Relaxed surfaces of Fe2RhNiAs7Sb (P1)

Miller indices refer to the conventional cell with roughly a = 6.1 Å, b = 6.1 Å, c = 6.1 Å, alpha = 61.5°, beta = 90.0°, gamma = 90.1°. A slab's termination, or an adsorbate's site, needn't be the most stable one. Unless it was free, the lattice is the bulk crystal's, which may come from another functional.

A (010) slab (28 As, 8 Fe, 4 Ni, 4 Rh and 4 Sb atoms), relaxed in r2SCAN with the first 24 atoms held:
48
Lattice="8.58 0 0 0.0832 8.6387 0 0 0 23.4655" pbc="T T F"
As 6.648 1.12 5.874
As 2.4 5.439 5.874
As 1.217 2.284 5.965
As 5.549 6.603 5.965
Fe 0.197 0.211 6.527
Fe 4.528 4.53 6.527
Rh 4.55 0.136 6.568
Rh 0.302 4.455 6.568
As 3.513 2.39 6.796
As 6.683 3.395 6.834
As 7.844 6.709 6.796
As 2.435 7.714 6.834
As 0.073 1.291 8.592
As 4.405 5.61 8.592
As 5.52 0.071 8.674
As 1.272 4.39 8.674
Ni 3.485 3.49 9.032
Ni 7.817 7.81 9.032
Fe 7.761 3.346 9.13
Fe 3.512 7.666 9.13
As 5.607 2.412 9.536
As 1.359 6.732 9.536
Sb 2.463 1.257 9.651
Sb 6.794 5.577 9.651
As 7.534 0.039 11.316
As 0.208 3.283 11.326
As 3.285 4.359 11.316
As 4.54 7.602 11.326
Rh 6.588 2.271 11.774
Rh 2.34 6.591 11.774
Fe 2.262 2.321 11.933
Fe 6.594 6.64 11.933
As 1.238 0.143 12.279
As 4.347 1.286 12.269
As 5.57 4.463 12.279
As 0.099 5.606 12.269
As 7.653 2.276 14.127
As 2.228 3.343 14.121
As 3.404 6.596 14.127
As 6.56 7.663 14.121
Ni 1.281 1.248 14.281
Fe 5.518 1.217 14.299
Fe 1.27 5.537 14.299
Ni 5.613 5.567 14.281
As 3.378 0.307 14.912
As 7.71 4.626 14.912
Sb 4.631 3.479 15.239
Sb 0.382 7.799 15.239

A (010) slab with H added as an adsorbate (28 As, 8 Fe, 1 H, 4 Ni, 4 Rh and 4 Sb atoms, net moment 0.1 μB), relaxed in r2SCAN with the first 24 atoms held:
49
Lattice="8.58 0 0 0.0832 8.6387 0 0 0 23.4655" pbc="T T F"
Sb 4.619 3.449 5.706
Sb 0.371 7.768 5.706
As 3.366 0.271 6.025
As 7.697 4.59 6.025
Fe 5.532 1.181 6.589
Fe 1.284 5.5 6.589
Ni 1.27 1.216 6.659
Ni 5.602 5.535 6.659
As 7.649 2.249 6.826
As 2.22 3.307 6.827
As 3.401 6.569 6.826
As 6.551 7.627 6.827
As 4.345 1.234 8.599
As 0.097 5.553 8.599
As 1.236 0.156 8.694
As 5.568 4.475 8.694
Fe 2.24 2.256 9.012
Fe 6.572 6.576 9.012
Rh 6.556 2.245 9.158
Rh 2.308 6.564 9.158
As 0.2 3.263 9.631
As 4.531 7.582 9.631
As 7.516 0.002 9.651
As 3.268 4.321 9.651
Sb 2.473 1.24 11.317
Sb 6.796 5.551 11.325
As 5.597 2.407 11.426
As 1.34 6.731 11.412
Fe 7.738 3.31 11.834
Fe 3.486 7.634 11.788
Ni 3.497 3.456 11.891
Ni 7.815 7.776 11.904
As 5.515 0.03 12.232
As 1.308 4.367 12.248
As 0.068 1.265 12.331
As 4.375 5.586 12.342
As 6.72 3.461 14.107
As 2.453 7.707 14.073
As 3.549 2.387 14.18
As 7.887 6.7 14.176
Rh 4.57 0.12 14.368
Fe 0.255 0.191 14.395
Rh 0.352 4.446 14.36
Fe 4.552 4.529 14.409
As 6.686 1.15 15.025
As 1.252 2.266 14.979
As 5.564 6.594 14.975
As 2.439 5.436 15.057
H 6.577 1.521 16.493

A (010) slab with H added as an adsorbate (28 As, 8 Fe, 1 H, 4 Ni, 4 Rh and 4 Sb atoms, net moment 0.2 μB), relaxed in r2SCAN with the first 24 atoms held:
49
Lattice="8.58 0 0 0.0832 8.6387 0 0 0 23.4655" pbc="T T F"
As 6.648 1.12 5.874
As 2.4 5.439 5.874
As 1.217 2.284 5.965
As 5.549 6.603 5.965
Fe 0.197 0.211 6.527
Fe 4.528 4.53 6.527
Rh 4.55 0.136 6.568
Rh 0.302 4.455 6.568
As 3.513 2.39 6.796
As 6.683 3.395 6.834
As 7.844 6.709 6.796
As 2.435 7.714 6.834
As 0.073 1.291 8.592
As 4.405 5.61 8.592
As 5.52 0.071 8.674
As 1.272 4.39 8.674
Ni 3.485 3.49 9.032
Ni 7.817 7.81 9.032
Fe 7.761 3.346 9.13
Fe 3.512 7.666 9.13
As 5.607 2.412 9.536
As 1.359 6.732 9.536
Sb 2.463 1.257 9.651
Sb 6.794 5.577 9.651
As 7.523 0.023 11.322
As 0.199 3.268 11.341
As 3.284 4.337 11.317
As 4.531 7.588 11.334
Rh 6.577 2.264 11.793
Rh 2.328 6.568 11.792
Fe 2.249 2.296 11.945
Fe 6.585 6.621 11.945
As 0.106 5.613 12.202
As 1.23 0.123 12.282
As 4.336 1.271 12.272
As 5.557 4.454 12.283
As 7.592 2.15 14.144
As 2.19 3.294 14.139
As 3.362 6.538 14.147
As 6.512 7.618 14.146
Ni 1.241 1.192 14.302
Fe 5.438 1.162 14.328
Fe 1.22 5.487 14.277
Ni 5.543 5.526 14.32
As 3.335 0.253 14.947
As 7.643 4.532 14.931
Sb 0.343 7.731 15.243
Sb 4.58 3.428 15.26
H 7.797 4.214 16.413

A (010) slab with O added as an adsorbate (28 As, 8 Fe, 4 Ni, 1 O, 4 Rh and 4 Sb atoms, net moment 0.8 μB), relaxed in r2SCAN with the first 24 atoms held:
49
Lattice="8.58 0 0 0.0832 8.6387 0 0 0 23.4655" pbc="T T F"
Sb 4.619 3.449 5.706
Sb 0.371 7.768 5.706
As 3.366 0.271 6.025
As 7.697 4.59 6.025
Fe 5.532 1.181 6.589
Fe 1.284 5.5 6.589
Ni 1.27 1.216 6.659
Ni 5.602 5.535 6.659
As 7.649 2.249 6.826
As 2.22 3.307 6.827
As 3.401 6.569 6.826
As 6.551 7.627 6.827
As 4.345 1.234 8.599
As 0.097 5.553 8.599
As 1.236 0.156 8.694
As 5.568 4.475 8.694
Fe 2.24 2.256 9.012
Fe 6.572 6.576 9.012
Rh 6.556 2.245 9.158
Rh 2.308 6.564 9.158
As 0.2 3.263 9.631
As 4.531 7.582 9.631
As 7.516 0.002 9.651
As 3.268 4.321 9.651
Sb 2.467 1.228 11.317
Sb 6.791 5.545 11.309
As 5.589 2.419 11.413
As 1.352 6.728 11.413
Fe 7.738 3.312 11.791
Fe 3.49 7.613 11.834
Ni 3.492 3.463 11.942
Ni 7.824 7.776 11.86
As 5.552 0.045 12.237
As 0.051 1.267 12.326
As 1.29 4.374 12.283
As 4.416 5.595 12.411
As 3.494 2.257 14.086
As 6.691 3.299 14.063
As 7.848 6.715 14.076
As 2.403 7.743 14.106
Rh 4.553 0.051 14.338
Fe 0.196 0.225 14.393
Rh 0.259 4.446 14.359
Fe 4.529 4.393 14.481
As 1.212 2.283 15.013
As 5.619 6.556 14.951
As 6.644 1.057 15.066
As 1.86 5.755 15.565
O 3.334 4.809 15.749

A (010) slab with O added as an adsorbate (28 As, 8 Fe, 4 Ni, 1 O, 4 Rh and 4 Sb atoms, net moment 1 μB), relaxed in r2SCAN with the first 24 atoms held:
49
Lattice="8.58 0 0 0.0832 8.6387 0 0 0 23.4655" pbc="T T F"
As 6.648 1.12 5.874
As 2.4 5.439 5.874
As 1.217 2.284 5.965
As 5.549 6.603 5.965
Fe 0.197 0.211 6.527
Fe 4.528 4.53 6.527
Rh 4.55 0.136 6.568
Rh 0.302 4.455 6.568
As 3.513 2.39 6.796
As 6.683 3.395 6.834
As 7.844 6.709 6.796
As 2.435 7.714 6.834
As 0.073 1.291 8.592
As 4.405 5.61 8.592
As 5.52 0.071 8.674
As 1.272 4.39 8.674
Ni 3.485 3.49 9.032
Ni 7.817 7.81 9.032
Fe 7.761 3.346 9.13
Fe 3.512 7.666 9.13
As 5.607 2.412 9.536
As 1.359 6.732 9.536
Sb 2.463 1.257 9.651
Sb 6.794 5.577 9.651
As 7.523 0.043 11.326
As 0.197 3.283 11.32
As 3.302 4.354 11.313
As 4.54 7.601 11.322
Rh 2.332 6.579 11.748
Rh 6.567 2.265 11.839
Fe 2.284 2.323 11.935
Fe 6.596 6.646 11.921
As 1.243 0.136 12.251
As 4.324 1.259 12.343
As 5.578 4.475 12.297
As 0.092 5.603 12.264
As 7.764 2.264 14.054
As 2.205 3.351 14.113
As 3.369 6.563 14.063
As 6.602 7.642 14.127
Ni 1.316 1.224 14.253
Fe 1.2 5.506 14.314
Ni 5.595 5.579 14.282
Fe 5.605 1.26 14.408
As 3.376 0.232 14.825
As 7.66 4.575 14.988
Sb 0.403 7.782 15.261
Sb 4.276 4.024 15.698
O 5.322 2.368 15.774

A (010) slab (28 As, 8 Fe, 4 Ni, 4 Rh and 4 Sb atoms), relaxed in r2SCAN with the first 24 atoms held:
48
Lattice="8.58 0 0 0.0832 8.6387 0 0 0 23.4655" pbc="T T F"
Sb 4.619 3.449 5.706
Sb 0.371 7.768 5.706
As 3.366 0.271 6.025
As 7.697 4.59 6.025
Fe 5.532 1.181 6.589
Fe 1.284 5.5 6.589
Ni 1.27 1.216 6.659
Ni 5.602 5.535 6.659
As 7.649 2.249 6.826
As 2.22 3.307 6.827
As 3.401 6.569 6.826
As 6.551 7.627 6.827
As 4.345 1.234 8.599
As 0.097 5.553 8.599
As 1.236 0.156 8.694
As 5.568 4.475 8.694
Fe 2.24 2.256 9.012
Fe 6.572 6.576 9.012
Rh 6.556 2.245 9.158
Rh 2.308 6.564 9.158
As 0.2 3.263 9.631
As 4.531 7.582 9.631
As 7.516 0.002 9.651
As 3.268 4.321 9.651
Sb 2.459 1.218 11.322
Sb 6.791 5.537 11.323
As 5.59 2.41 11.412
As 1.341 6.728 11.412
Fe 7.734 3.303 11.808
Fe 3.486 7.623 11.81
Ni 3.483 3.443 11.873
Ni 7.814 7.761 11.874
As 5.542 0.041 12.232
As 1.293 4.36 12.233
As 0.044 1.257 12.353
As 4.375 5.577 12.355
As 3.508 2.325 14.135
As 6.67 3.354 14.117
As 7.839 6.644 14.138
As 2.421 7.675 14.117
Rh 4.545 0.073 14.331
Rh 0.296 4.392 14.333
Fe 0.175 0.141 14.399
Fe 4.506 4.458 14.402
As 1.192 2.21 14.921
As 5.523 6.53 14.922
As 6.635 1.058 15.034
As 2.385 5.378 15.036
